Relaxed point defects in Bi4As3S (Pm)

Each is one defect in a periodic cell, named by the atoms that it adds and removes. Nearby atoms may have rearranged, and its site needn't be the most stable one. Unless it was free, the lattice is the bulk crystal's, which may come from another functional.

One Bi vacancy (As18Bi23S6), relaxed in r2SCAN+rVV10:
47
Lattice="-2.4322 -8.6681 6.7881 -7.3596 8.6681 0.0789 -2.4951 0 -13.4973" pbc="T T T"
As -8.778 6.504 -11.691
Bi -3.777 -2.313 -10.178
Bi -3.822 2.017 -10.195
Bi -7.53 4.415 -10.221
S -6.443 -1.95 -8.364
As -2.706 0.133 -8.411
S -6.474 2.026 -8.389
As -10.067 4.437 -8.315
Bi -8.737 -2.288 -6.753
Bi -5.007 -0.037 -6.786
Bi -8.738 1.933 -6.787
Bi -4.992 4.247 -6.767
Bi -4.978 -4.457 -6.744
Bi -8.737 6.337 -6.691
As -3.9 -6.397 -5.027
As -7.598 -4.177 -4.994
As -3.895 -2.034 -4.995
As -7.609 0.089 -4.969
As -3.916 2.289 -5.039
As -7.621 4.431 -4.972
Bi -2.613 -4.435 -3.462
Bi -9.942 -0.12 -3.411
Bi -6.246 2.014 -3.369
Bi -6.232 -2.312 -3.347
Bi -2.51 -0.197 -3.303
Bi -6.294 6.342 -3.349
S -1.564 -2.028 -1.651
As -5.125 -4.201 -1.585
S -8.871 -1.908 -1.562
As -5.139 0.136 -1.605
S -8.864 2.388 -1.563
As -5.138 4.439 -1.634
Bi -3.802 -6.658 0.015
Bi -3.745 -2.283 0.021
Bi -7.428 4.251 -0.008
Bi -7.431 -0.094 0.068
Bi -3.784 1.985 0.083
As -2.649 -4.214 1.74
As -6.454 -2.157 1.691
As -6.307 2.311 1.738
As -10.041 0.112 1.84
As -2.677 0.098 1.752
Bi -4.948 -4.433 3.38
Bi -5.075 -0.031 3.43
Bi -8.636 1.948 3.484
S -3.892 -6.198 5.1
As -7.578 0.068 5.164
